Relaxed structures from a DFT study of an adlayer of CH3O on Ni(111)

They can include metastable forms and reference structures, such as a clean host or a free molecule. Learned potentials proposed many of the starting structures, and made any amorphous part.

A slab (CH3Ni64O, net moment 40 μB), relaxed in rev-vdW-DF2 with the first 32 atoms held:
69
Lattice="9.8909 0 0 -4.9455 8.5658 0 0 0 25" pbc="T T F"
Ni 0 0 6
Ni 2.473 0 6
Ni 4.946 0 6
Ni 7.418 0 6
Ni -1.236 2.141 6
Ni 1.236 2.141 6
Ni 3.709 2.141 6
Ni 6.182 2.141 6
Ni -2.473 4.283 6
Ni 0 4.283 6
Ni 2.473 4.283 6
Ni 4.946 4.283 6
Ni -3.709 6.424 6
Ni -1.236 6.424 6
Ni 1.236 6.424 6
Ni 3.709 6.424 6
Ni 0 1.428 8.019
Ni 2.473 1.428 8.019
Ni 4.946 1.428 8.019
Ni 7.418 1.428 8.019
Ni -1.236 3.569 8.019
Ni 1.236 3.569 8.019
Ni 3.709 3.569 8.019
Ni 6.182 3.569 8.019
Ni -2.473 5.71 8.019
Ni 0 5.71 8.019
Ni 2.473 5.71 8.019
Ni 4.946 5.71 8.019
Ni -3.709 7.852 8.019
Ni -1.236 7.852 8.019
Ni 1.236 7.852 8.019
Ni 3.709 7.852 8.019
Ni 1.24 0.707 10.037
Ni 6.186 0.714 10.024
Ni 0.001 2.852 10.026
Ni 2.479 2.851 10.026
Ni 4.95 2.853 10.025
Ni 7.42 2.852 10.024
Ni -1.235 4.993 10.026
Ni 1.241 4.994 10.033
Ni 3.716 4.994 10.026
Ni -2.472 7.138 10.038
Ni 0.004 7.138 10.026
Ni 2.476 7.139 10.026
Ni 4.953 7.138 10.037
Ni 3.697 0.701 10.058
Ni 8.674 0.703 10.059
Ni 6.187 5.014 10.059
Ni 4.966 -0.001 12.026
Ni 7.406 0.001 12.027
Ni 6.184 2.14 12.026
Ni -1.243 2.152 12.027
Ni 1.238 2.183 12.007
Ni 3.721 2.152 12.026
Ni -2.462 4.266 12.026
Ni 0.005 4.281 12.03
Ni 2.477 4.28 12.031
Ni 4.943 4.267 12.026
Ni -1.193 6.399 12.009
Ni 1.241 6.421 12.03
Ni 3.674 6.402 12.007
Ni 2.53 0.026 12.09
Ni 9.843 0.028 12.089
Ni 6.188 6.363 12.091
O -3.705 7.851 13.354
C -3.709 7.857 14.793
H 1.237 0.333 15.145
H 5.28 7.339 15.149
H -2.809 7.338 15.153

A slab (CH3Ni64O, net moment 40.3 μB), relaxed in rev-vdW-DF2 with the first 32 atoms held:
69
Lattice="9.8909 0 0 -4.9455 8.5658 0 0 0 25" pbc="T T F"
Ni 0 0 6
Ni 2.473 0 6
Ni 4.946 0 6
Ni 7.418 0 6
Ni -1.236 2.141 6
Ni 1.236 2.141 6
Ni 3.709 2.141 6
Ni 6.182 2.141 6
Ni -2.473 4.283 6
Ni 0 4.283 6
Ni 2.473 4.283 6
Ni 4.946 4.283 6
Ni -3.709 6.424 6
Ni -1.236 6.424 6
Ni 1.236 6.424 6
Ni 3.709 6.424 6
Ni 0 1.428 8.019
Ni 2.473 1.428 8.019
Ni 4.946 1.428 8.019
Ni 7.418 1.428 8.019
Ni -1.236 3.569 8.019
Ni 1.236 3.569 8.019
Ni 3.709 3.569 8.019
Ni 6.182 3.569 8.019
Ni -2.473 5.71 8.019
Ni 0 5.71 8.019
Ni 2.473 5.71 8.019
Ni 4.946 5.71 8.019
Ni -3.709 7.852 8.019
Ni -1.236 7.852 8.019
Ni 1.236 7.852 8.019
Ni 3.709 7.852 8.019
Ni 1.243 0.723 10.045
Ni 3.714 0.711 10.03
Ni 6.186 0.711 10.029
Ni 8.657 0.723 10.045
Ni 2.468 2.845 10.045
Ni 7.43 2.846 10.046
Ni 0.004 2.853 10.028
Ni 4.95 2.854 10.029
Ni -1.223 4.991 10.046
Ni 1.23 4.99 10.045
Ni 3.711 4.994 10.02
Ni 6.188 4.993 10.02
Ni -2.469 7.135 10.029
Ni 0.004 7.136 10.029
Ni 2.477 7.135 10.028
Ni 4.949 7.138 10.02
Ni 3.727 2.134 12.027
Ni 6.172 2.135 12.026
Ni 2.514 4.299 12.009
Ni 4.949 4.283 12.025
Ni 7.385 4.302 12.009
Ni -3.707 6.421 12.025
Ni -1.236 6.436 12.026
Ni 1.244 6.434 12.027
Ni 3.713 6.422 12.025
Ni 4.952 8.522 12.009
Ni -2.458 8.554 12.027
Ni 0.005 8.563 12.033
Ni 2.468 8.555 12.027
Ni 1.278 2.118 12.098
Ni 8.624 2.122 12.095
Ni 0.001 4.319 12.095
O 0.007 2.851 13.393
C 0.014 2.847 14.831
H 0.049 1.807 15.184
H -0.902 3.337 15.192
H 0.899 3.395 15.185

A slab (CH3Ni64O, net moment 40.3 μB), relaxed in rev-vdW-DF2 with the first 32 atoms held:
69
Lattice="9.8909 0 0 -4.9455 8.5658 0 0 0 25" pbc="T T F"
Ni 0 0 6
Ni 2.473 0 6
Ni 4.946 0 6
Ni 7.418 0 6
Ni -1.236 2.141 6
Ni 1.236 2.141 6
Ni 3.709 2.141 6
Ni 6.182 2.141 6
Ni -2.473 4.283 6
Ni 0 4.283 6
Ni 2.473 4.283 6
Ni 4.946 4.283 6
Ni -3.709 6.424 6
Ni -1.236 6.424 6
Ni 1.236 6.424 6
Ni 3.709 6.424 6
Ni 0 1.428 8.019
Ni 2.473 1.428 8.019
Ni 4.946 1.428 8.019
Ni 7.418 1.428 8.019
Ni -1.236 3.569 8.019
Ni 1.236 3.569 8.019
Ni 3.709 3.569 8.019
Ni 6.182 3.569 8.019
Ni -2.473 5.71 8.019
Ni 0 5.71 8.019
Ni 2.473 5.71 8.019
Ni 4.946 5.71 8.019
Ni -3.709 7.852 8.019
Ni -1.236 7.852 8.019
Ni 1.236 7.852 8.019
Ni 3.709 7.852 8.019
Ni 1.24 0.711 10.029
Ni 3.713 0.712 10.029
Ni 6.186 0.711 10.028
Ni 8.658 0.714 10.02
Ni 0.006 2.864 10.045
Ni 2.478 2.853 10.03
Ni 4.949 2.853 10.029
Ni 7.421 2.864 10.045
Ni -1.233 4.995 10.028
Ni 1.232 4.987 10.045
Ni 3.713 4.995 10.029
Ni 6.193 4.988 10.046
Ni -2.459 7.133 10.046
Ni -0.006 7.131 10.045
Ni 2.474 7.135 10.02
Ni 4.951 7.135 10.02
Ni 2.473 0.011 12.026
Ni 4.953 0.009 12.027
Ni 1.251 2.13 12.027
Ni 3.714 2.139 12.033
Ni 6.177 2.13 12.027
Ni 8.661 2.098 12.009
Ni 2.49 4.276 12.027
Ni 4.936 4.277 12.026
Ni 1.277 6.441 12.009
Ni 3.713 6.424 12.025
Ni 6.148 6.444 12.009
Ni -4.944 8.562 12.025
Ni 2.476 8.564 12.025
Ni 0.042 4.259 12.098
Ni 7.387 4.264 12.095
Ni -1.235 6.461 12.095
O -1.229 4.992 13.393
C -1.224 4.988 14.831
H -1.248 3.947 15.185
H -2.11 5.53 15.192
H -0.309 5.484 15.185

A slab (C2H6Ni64O2, net moment 40.2 μB), relaxed in rev-vdW-DF2 with the first 32 atoms held:
74
Lattice="9.8909 0 0 -4.9455 8.5658 0 0 0 25" pbc="T T F"
Ni 0 0 6
Ni 2.473 0 6
Ni 4.946 0 6
Ni 7.418 0 6
Ni -1.236 2.141 6
Ni 1.236 2.141 6
Ni 3.709 2.141 6
Ni 6.182 2.141 6
Ni -2.473 4.283 6
Ni 0 4.283 6
Ni 2.473 4.283 6
Ni 4.946 4.283 6
Ni -3.709 6.424 6
Ni -1.236 6.424 6
Ni 1.236 6.424 6
Ni 3.709 6.424 6
Ni 0 1.428 8.019
Ni 2.473 1.428 8.019
Ni 4.946 1.428 8.019
Ni 7.418 1.428 8.019
Ni -1.236 3.569 8.019
Ni 1.236 3.569 8.019
Ni 3.709 3.569 8.019
Ni 6.182 3.569 8.019
Ni -2.473 5.71 8.019
Ni 0 5.71 8.019
Ni 2.473 5.71 8.019
Ni 4.946 5.71 8.019
Ni -3.709 7.852 8.019
Ni -1.236 7.852 8.019
Ni 1.236 7.852 8.019
Ni 3.709 7.852 8.019
Ni 1.238 0.705 10.032
Ni 6.189 0.712 10.018
Ni -0.002 2.853 10.032
Ni 2.48 2.853 10.018
Ni 4.95 2.855 10.018
Ni 7.425 2.854 10.029
Ni -1.234 4.988 10.032
Ni 3.716 4.995 10.018
Ni -2.475 7.136 10.032
Ni 0.008 7.136 10.018
Ni 2.477 7.138 10.018
Ni 4.952 7.136 10.029
Ni 3.698 0.7 10.059
Ni 8.675 0.72 10.083
Ni 1.225 4.983 10.059
Ni 6.202 5.003 10.082
Ni 6.148 2.119 12.002
Ni 1.279 2.16 11.984
Ni 3.722 2.15 12.028
Ni 2.495 4.28 12.028
Ni 4.929 4.269 12.024
Ni -1.193 6.443 11.984
Ni 1.25 6.433 12.028
Ni 3.675 6.402 12.002
Ni 0.023 8.563 12.028
Ni 2.456 8.552 12.024
Ni 2.533 0.026 12.091
Ni 9.851 0.01 12.084
Ni 8.649 2.092 12.085
Ni 0.06 4.309 12.091
Ni 7.378 4.293 12.083
Ni 6.176 6.375 12.084
O -1.232 3.567 13.364
O -3.703 7.847 13.364
C -1.259 3.566 14.797
C -3.726 7.837 14.797
H 7.722 3.051 15.14
H 5.255 7.323 15.14
H 1.226 0.309 15.164
H -0.367 3.042 15.173
H -1.257 4.605 15.158
H -2.834 7.31 15.167

A slab (C2H6Ni64O2, net moment 40.3 μB), relaxed in rev-vdW-DF2 with the first 32 atoms held:
74
Lattice="9.8909 0 0 -4.9455 8.5658 0 0 0 25" pbc="T T F"
Ni 0 0 6
Ni 2.473 0 6
Ni 4.946 0 6
Ni 7.418 0 6
Ni -1.236 2.141 6
Ni 1.236 2.141 6
Ni 3.709 2.141 6
Ni 6.182 2.141 6
Ni -2.473 4.283 6
Ni 0 4.283 6
Ni 2.473 4.283 6
Ni 4.946 4.283 6
Ni -3.709 6.424 6
Ni -1.236 6.424 6
Ni 1.236 6.424 6
Ni 3.709 6.424 6
Ni 0 1.428 8.019
Ni 2.473 1.428 8.019
Ni 4.946 1.428 8.019
Ni 7.418 1.428 8.019
Ni -1.236 3.569 8.019
Ni 1.236 3.569 8.019
Ni 3.709 3.569 8.019
Ni 6.182 3.569 8.019
Ni -2.473 5.71 8.019
Ni 0 5.71 8.019
Ni 2.473 5.71 8.019
Ni 4.946 5.71 8.019
Ni -3.709 7.852 8.019
Ni -1.236 7.852 8.019
Ni 1.236 7.852 8.019
Ni 3.709 7.852 8.019
Ni 1.24 0.706 10.028
Ni 6.189 0.712 10.017
Ni 8.676 0.702 10.049
Ni 2.478 2.85 10.018
Ni 4.951 2.852 10.024
Ni 7.424 2.85 10.017
Ni -1.231 4.994 10.029
Ni 1.237 4.997 10.039
Ni 3.716 4.995 10.018
Ni 0.005 7.135 10.029
Ni 4.954 7.139 10.028
Ni 3.694 0.7 10.051
Ni 0.002 2.872 10.053
Ni 6.186 5.017 10.052
Ni -2.457 7.129 10.064
Ni 2.46 7.128 10.053
Ni 4.966 0.044 12.004
Ni 7.416 0.013 12.022
Ni 6.187 2.139 12.028
Ni 8.642 2.137 12.022
Ni 1.252 2.167 12.002
Ni 3.727 2.152 12.027
Ni 7.391 4.244 12.004
Ni 2.517 4.258 12.008
Ni 4.946 4.263 12.027
Ni -1.238 6.426 12.048
Ni 3.696 6.398 12.002
Ni 2.523 0.038 12.087
Ni 9.845 0.027 12.076
Ni 0.004 4.222 12.092
Ni 6.174 6.362 12.087
Ni 1.291 6.452 12.091
O 0.009 5.707 13.369
O -3.714 7.856 13.358
C -0.017 5.726 14.801
C -3.761 7.886 14.79
H 1.167 0.368 15.128
H -0.022 6.771 15.147
H 5.221 7.368 15.132
H -0.923 5.207 15.152
H 0.877 5.213 15.184
H -2.87 7.38 15.191

A slab (C2H6Ni64O2, net moment 40.4 μB), relaxed in rev-vdW-DF2 with the first 32 atoms held:
74
Lattice="9.8909 0 0 -4.9455 8.5658 0 0 0 25" pbc="T T F"
Ni 0 0 6
Ni 2.473 0 6
Ni 4.946 0 6
Ni 7.418 0 6
Ni -1.236 2.141 6
Ni 1.236 2.141 6
Ni 3.709 2.141 6
Ni 6.182 2.141 6
Ni -2.473 4.283 6
Ni 0 4.283 6
Ni 2.473 4.283 6
Ni 4.946 4.283 6
Ni -3.709 6.424 6
Ni -1.236 6.424 6
Ni 1.236 6.424 6
Ni 3.709 6.424 6
Ni 0 1.428 8.019
Ni 2.473 1.428 8.019
Ni 4.946 1.428 8.019
Ni 7.418 1.428 8.019
Ni -1.236 3.569 8.019
Ni 1.236 3.569 8.019
Ni 3.709 3.569 8.019
Ni 6.182 3.569 8.019
Ni -2.473 5.71 8.019
Ni 0 5.71 8.019
Ni 2.473 5.71 8.019
Ni 4.946 5.71 8.019
Ni -3.709 7.852 8.019
Ni -1.236 7.852 8.019
Ni 1.236 7.852 8.019
Ni 3.709 7.852 8.019
Ni 1.237 0.715 10.029
Ni 6.185 0.711 10.029
Ni 0.004 2.849 10.029
Ni 2.459 2.842 10.049
Ni 4.947 2.854 10.018
Ni -1.233 4.992 10.019
Ni 3.712 4.993 10.018
Ni 6.185 4.993 10.024
Ni -2.471 7.137 10.019
Ni 0.009 7.138 10.038
Ni 2.477 7.136 10.029
Ni 3.73 0.705 10.054
Ni 8.648 0.704 10.063
Ni 7.441 2.842 10.052
Ni 1.244 5.012 10.053
Ni 4.951 7.157 10.052
Ni 7.431 0.002 12.05
Ni 3.719 2.154 12.022
Ni 6.168 2.186 12.005
Ni -0.007 4.309 12.003
Ni 2.493 4.277 12.022
Ni 4.949 4.281 12.028
Ni 7.41 4.292 12.028
Ni -1.269 6.402 12.007
Ni 3.746 6.384 12.006
Ni 6.192 6.403 12.027
Ni -2.449 8.539 12.005
Ni 4.9 0.028 12.09
Ni 1.29 2.166 12.079
Ni 8.611 2.181 12.087
Ni 1.245 6.363 12.093
Ni 4.967 8.502 12.087
O 0.01 1.429 13.359
O 1.234 7.847 13.367
C 0.038 1.453 14.792
C 1.238 7.859 14.8
H 0.957 0.96 15.142
H 0.019 2.498 15.135
H 6.187 0.337 15.152
H 9.049 0.917 15.179
H 0.335 7.348 15.167
H 2.135 7.335 15.162

A slab (C2H6Ni64O2, net moment 40.5 μB), relaxed in rev-vdW-DF2 with the first 32 atoms held:
74
Lattice="9.8909 0 0 -4.9455 8.5658 0 0 0 25" pbc="T T F"
Ni 0 0 6
Ni 2.473 0 6
Ni 4.946 0 6
Ni 7.418 0 6
Ni -1.236 2.141 6
Ni 1.236 2.141 6
Ni 3.709 2.141 6
Ni 6.182 2.141 6
Ni -2.473 4.283 6
Ni 0 4.283 6
Ni 2.473 4.283 6
Ni 4.946 4.283 6
Ni -3.709 6.424 6
Ni -1.236 6.424 6
Ni 1.236 6.424 6
Ni 3.709 6.424 6
Ni 0 1.428 8.019
Ni 2.473 1.428 8.019
Ni 4.946 1.428 8.019
Ni 7.418 1.428 8.019
Ni -1.236 3.569 8.019
Ni 1.236 3.569 8.019
Ni 3.709 3.569 8.019
Ni 6.182 3.569 8.019
Ni -2.473 5.71 8.019
Ni 0 5.71 8.019
Ni 2.473 5.71 8.019
Ni 4.946 5.71 8.019
Ni -3.709 7.852 8.019
Ni -1.236 7.852 8.019
Ni 1.236 7.852 8.019
Ni 3.709 7.852 8.019
Ni 1.237 0.711 10.023
Ni 3.705 0.704 10.044
Ni 6.188 0.71 10.021
Ni 2.466 2.851 10.041
Ni 4.947 2.855 10.013
Ni 7.429 2.852 10.024
Ni -1.232 4.99 10.032
Ni 3.714 4.995 10.021
Ni 6.202 4.986 10.044
Ni -2.47 7.146 10.037
Ni 0.008 7.133 10.022
Ni 2.478 7.135 10.021
Ni 4.946 7.147 10.037
Ni 8.665 0.723 10.072
Ni 0.009 2.85 10.052
Ni 1.225 4.984 10.056
Ni 6.15 2.119 12
Ni 3.749 2.158 12.008
Ni 2.499 4.295 12.025
Ni 4.936 4.283 12.021
Ni 1.25 6.433 12.029
Ni 3.704 6.413 12.023
Ni 6.177 6.394 12.002
Ni -1.221 6.456 12.001
Ni 2.455 8.543 12.024
Ni 0.016 8.558 12.028
Ni 8.618 2.099 12.068
Ni 1.286 2.154 12.07
Ni 0.054 4.32 12.086
Ni 7.373 4.304 12.074
Ni -2.434 8.547 12.092
Ni 4.92 8.531 12.091
O 1.237 0.695 13.405
O -1.235 3.579 13.359
C 1.28 0.6 14.833
C -1.281 3.659 14.79
H -1.425 4.708 15.088
H -3.519 8.114 15.122
H 0.328 0.964 15.249
H 2.115 1.21 15.211
H 7.773 3.047 15.159
H -0.331 3.288 15.203

A slab (C4H12Ni64O4, net moment 41 μB), relaxed in rev-vdW-DF2 with the first 32 atoms held:
84
Lattice="9.8909 0 0 -4.9455 8.5658 0 0 0 25" pbc="T T F"
Ni 0 0 6
Ni 2.473 0 6
Ni 4.946 0 6
Ni 7.418 0 6
Ni -1.236 2.141 6
Ni 1.236 2.141 6
Ni 3.709 2.141 6
Ni 6.182 2.141 6
Ni -2.473 4.283 6
Ni 0 4.283 6
Ni 2.473 4.283 6
Ni 4.946 4.283 6
Ni -3.709 6.424 6
Ni -1.236 6.424 6
Ni 1.236 6.424 6
Ni 3.709 6.424 6
Ni 0 1.428 8.019
Ni 2.473 1.428 8.019
Ni 4.946 1.428 8.019
Ni 7.418 1.428 8.019
Ni -1.236 3.569 8.019
Ni 1.236 3.569 8.019
Ni 3.709 3.569 8.019
Ni 6.182 3.569 8.019
Ni -2.473 5.71 8.019
Ni 0 5.71 8.019
Ni 2.473 5.71 8.019
Ni 4.946 5.71 8.019
Ni -3.709 7.852 8.019
Ni -1.236 7.852 8.019
Ni 1.236 7.852 8.019
Ni 3.709 7.852 8.019
Ni 3.715 0.705 10.018
Ni 8.661 0.705 10.018
Ni 0.011 2.854 10.018
Ni 2.471 2.856 10.017
Ni 4.956 2.854 10.018
Ni 7.417 2.856 10.017
Ni 1.243 4.988 10.018
Ni 6.188 4.988 10.018
Ni -2.462 7.137 10.018
Ni -0.001 7.139 10.017
Ni 2.483 7.137 10.018
Ni 4.944 7.139 10.017
Ni 1.244 0.71 10.107
Ni 6.189 0.709 10.108
Ni -1.229 4.992 10.107
Ni 3.717 4.992 10.108
Ni -1.231 2.138 11.952
Ni 3.714 2.139 11.952
Ni -3.704 6.421 11.952
Ni 1.241 6.421 11.952
Ni 0.037 0.013 12.085
Ni 2.451 0.012 12.086
Ni 4.982 0.013 12.086
Ni 7.396 0.012 12.087
Ni 1.244 2.103 12.085
Ni 6.189 2.103 12.085
Ni -2.436 4.296 12.085
Ni -0.022 4.295 12.086
Ni 2.51 4.296 12.085
Ni 4.924 4.295 12.087
Ni -1.229 6.386 12.085
Ni 3.717 6.386 12.085
O 1.243 3.565 13.392
O 6.189 3.565 13.392
O -1.23 7.848 13.392
O 3.716 7.848 13.392
C 1.239 3.569 14.816
C 6.188 3.567 14.816
C 3.712 7.85 14.816
C -1.239 7.851 14.816
H 3.68 0.325 15.181
H 8.639 0.324 15.182
H 0.352 3.027 15.182
H 5.298 3.028 15.183
H 2.151 3.074 15.187
H 7.099 3.067 15.184
H 1.211 4.609 15.18
H 6.165 4.606 15.182
H -2.128 7.31 15.179
H 2.82 7.315 15.181
H 4.62 7.346 15.186
H -0.328 7.353 15.189

A slab (C4H12Ni64O4, net moment 41 μB), relaxed in rev-vdW-DF2 with the first 32 atoms held:
84
Lattice="9.8909 0 0 -4.9455 8.5658 0 0 0 25" pbc="T T F"
Ni 0 0 6
Ni 2.473 0 6
Ni 4.946 0 6
Ni 7.418 0 6
Ni -1.236 2.141 6
Ni 1.236 2.141 6
Ni 3.709 2.141 6
Ni 6.182 2.141 6
Ni -2.473 4.283 6
Ni 0 4.283 6
Ni 2.473 4.283 6
Ni 4.946 4.283 6
Ni -3.709 6.424 6
Ni -1.236 6.424 6
Ni 1.236 6.424 6
Ni 3.709 6.424 6
Ni 0 1.428 8.019
Ni 2.473 1.428 8.019
Ni 4.946 1.428 8.019
Ni 7.418 1.428 8.019
Ni -1.236 3.569 8.019
Ni 1.236 3.569 8.019
Ni 3.709 3.569 8.019
Ni 6.182 3.569 8.019
Ni -2.473 5.71 8.019
Ni 0 5.71 8.019
Ni 2.473 5.71 8.019
Ni 4.946 5.71 8.019
Ni -3.709 7.852 8.019
Ni -1.236 7.852 8.019
Ni 1.236 7.852 8.019
Ni 3.709 7.852 8.019
Ni 1.244 0.707 10.014
Ni 6.191 0.71 10.014
Ni 7.426 2.849 10.014
Ni 2.482 2.852 10.014
Ni -1.227 4.993 10.014
Ni 3.717 4.99 10.014
Ni 0.008 7.132 10.014
Ni 4.955 7.135 10.014
Ni 3.694 0.723 10.07
Ni 8.673 0.703 10.056
Ni 4.964 2.845 10.056
Ni -0.015 2.864 10.07
Ni 1.255 4.986 10.056
Ni 6.167 5.005 10.07
Ni -2.454 7.128 10.056
Ni 2.457 7.147 10.07
Ni 4.943 0.002 11.976
Ni 1.233 2.143 11.977
Ni 6.184 2.14 12.038
Ni 2.475 4.282 12.038
Ni 7.415 4.285 11.977
Ni -1.234 6.423 12.038
Ni 3.706 6.426 11.977
Ni -4.944 8.564 12.038
Ni 2.518 0.018 12.085
Ni 3.716 2.093 12.085
Ni -1.191 2.16 12.085
Ni 0.007 4.234 12.085
Ni 4.991 4.301 12.085
Ni 1.282 6.443 12.085
Ni 6.188 6.376 12.085
Ni 2.479 8.517 12.085
O 7.42 1.426 13.385
O 3.711 3.568 13.386
O 0.002 5.709 13.386
O -3.707 7.851 13.386
C 7.371 1.454 14.809
C 3.664 3.595 14.809
C -0.047 5.737 14.809
C -3.755 7.877 14.809
H 1.179 0.357 15.155
H 6.46 0.938 15.154
H 8.259 0.945 15.217
H 7.356 2.501 15.154
H 2.754 3.078 15.155
H 4.553 3.086 15.216
H 3.649 4.642 15.155
H -0.958 5.221 15.154
H 0.841 5.226 15.217
H -0.06 6.783 15.155
H -2.868 7.364 15.216
H 5.224 7.362 15.154

A slab (C4H12Ni64O4, net moment 41.1 μB), relaxed in rev-vdW-DF2 with the first 32 atoms held:
84
Lattice="9.8909 0 0 -4.9455 8.5658 0 0 0 25" pbc="T T F"
Ni 0 0 6
Ni 2.473 0 6
Ni 4.946 0 6
Ni 7.418 0 6
Ni -1.236 2.141 6
Ni 1.236 2.141 6
Ni 3.709 2.141 6
Ni 6.182 2.141 6
Ni -2.473 4.283 6
Ni 0 4.283 6
Ni 2.473 4.283 6
Ni 4.946 4.283 6
Ni -3.709 6.424 6
Ni -1.236 6.424 6
Ni 1.236 6.424 6
Ni 3.709 6.424 6
Ni 0 1.428 8.019
Ni 2.473 1.428 8.019
Ni 4.946 1.428 8.019
Ni 7.418 1.428 8.019
Ni -1.236 3.569 8.019
Ni 1.236 3.569 8.019
Ni 3.709 3.569 8.019
Ni 6.182 3.569 8.019
Ni -2.473 5.71 8.019
Ni 0 5.71 8.019
Ni 2.473 5.71 8.019
Ni 4.946 5.71 8.019
Ni -3.709 7.852 8.019
Ni -1.236 7.852 8.019
Ni 1.236 7.852 8.019
Ni 3.709 7.852 8.019
Ni 3.711 0.703 10.012
Ni 8.673 0.705 10.023
Ni 0.007 2.857 10.021
Ni 2.47 2.857 10.02
Ni 4.956 2.858 10.012
Ni 7.42 2.857 10.018
Ni 1.239 4.99 10.021
Ni 6.19 5.001 10.039
Ni -2.472 7.129 10.039
Ni -0.001 7.135 10.018
Ni 2.489 7.126 10.023
Ni 4.949 7.136 10.008
Ni 1.25 0.718 10.095
Ni 6.173 0.719 10.068
Ni -1.229 4.992 10.105
Ni 3.712 4.982 10.095
Ni 7.414 0.002 11.997
Ni 3.715 2.138 11.951
Ni 8.658 2.11 11.972
Ni -3.708 6.423 12.032
Ni 1.266 6.437 11.972
Ni -0.01 0.017 12.082
Ni 2.471 0.035 12.066
Ni 4.996 0.011 12.074
Ni 1.235 2.105 12.084
Ni 6.197 2.092 12.074
Ni -2.429 4.285 12.081
Ni -0.02 4.295 12.085
Ni 2.504 4.302 12.084
Ni 4.914 4.267 12.066
Ni -1.216 6.385 12.082
Ni 3.689 6.425 12.083
O 1.241 3.566 13.393
O 6.195 3.556 13.384
O 4.932 7.146 13.431
O -1.218 7.847 13.384
C 6.248 3.501 14.806
C 1.226 3.575 14.817
C 4.759 7.246 14.841
C -1.142 7.83 14.806
H 7.085 2.855 15.117
H -0.162 7.431 15.116
H 3.827 7.791 15.061
H 3.686 0.29 15.193
H 0.322 3.058 15.178
H 2.123 3.056 15.195
H 5.302 3.087 15.193
H 6.4 4.516 15.209
H 1.225 4.617 15.177
H -1.942 7.188 15.21
H 4.699 6.236 15.279
H -4.281 7.792 15.281

A slab (C4H12Ni64O4, net moment 41.2 μB), relaxed in rev-vdW-DF2 with the first 32 atoms held:
84
Lattice="9.8909 0 0 -4.9455 8.5658 0 0 0 25" pbc="T T F"
Ni 0 0 6
Ni 2.473 0 6
Ni 4.946 0 6
Ni 7.418 0 6
Ni -1.236 2.141 6
Ni 1.236 2.141 6
Ni 3.709 2.141 6
Ni 6.182 2.141 6
Ni -2.473 4.283 6
Ni 0 4.283 6
Ni 2.473 4.283 6
Ni 4.946 4.283 6
Ni -3.709 6.424 6
Ni -1.236 6.424 6
Ni 1.236 6.424 6
Ni 3.709 6.424 6
Ni 0 1.428 8.019
Ni 2.473 1.428 8.019
Ni 4.946 1.428 8.019
Ni 7.418 1.428 8.019
Ni -1.236 3.569 8.019
Ni 1.236 3.569 8.019
Ni 3.709 3.569 8.019
Ni 6.182 3.569 8.019
Ni -2.473 5.71 8.019
Ni 0 5.71 8.019
Ni 2.473 5.71 8.019
Ni 4.946 5.71 8.019
Ni -3.709 7.852 8.019
Ni -1.236 7.852 8.019
Ni 1.236 7.852 8.019
Ni 3.709 7.852 8.019
Ni 1.249 0.707 10.009
Ni 6.178 0.706 10.035
Ni 8.671 0.701 10.049
Ni -0.016 2.845 10.03
Ni 2.485 2.854 10.018
Ni 7.423 2.85 10.016
Ni -1.231 5.006 10.024
Ni 3.718 4.986 10.02
Ni -2.461 7.132 10.044
Ni 0.006 7.137 10.009
Ni 4.956 7.132 10.017
Ni 3.709 0.721 10.091
Ni 4.965 2.845 10.053
Ni 1.264 4.995 10.061
Ni 6.169 5.002 10.075
Ni 2.469 7.15 10.055
Ni 0.004 -0.001 12.033
Ni 6.187 2.148 12.036
Ni 1.221 2.158 11.971
Ni -2.45 4.296 11.996
Ni 0.005 4.252 11.997
Ni 3.704 6.418 11.974
Ni 2.488 0.035 12.066
Ni 3.709 2.111 12.08
Ni -1.19 2.17 12.075
Ni 2.442 4.299 12.075
Ni 4.992 4.301 12.087
Ni -1.216 6.378 12.059
Ni 1.259 6.399 12.08
Ni 6.193 6.373 12.086
Ni 2.507 8.52 12.063
Ni -0.017 8.565 12.063
O 7.424 1.434 13.382
O 3.708 3.575 13.387
O 0.022 7.125 13.427
O -3.712 7.845 13.386
C 7.407 1.564 14.801
C 3.661 3.594 14.811
C 0.087 7.023 14.845
C -3.825 7.851 14.805
H 7.478 2.63 15.073
H 5.094 7.42 15.098
H 1.189 0.322 15.176
H 8.264 1.019 15.231
H 6.468 1.145 15.199
H 4.524 3.041 15.216
H 2.725 3.121 15.152
H 3.694 4.638 15.164
H -0.147 5.989 15.151
H -3.015 7.247 15.243
H 1.101 7.281 15.19
H -0.642 7.716 15.299
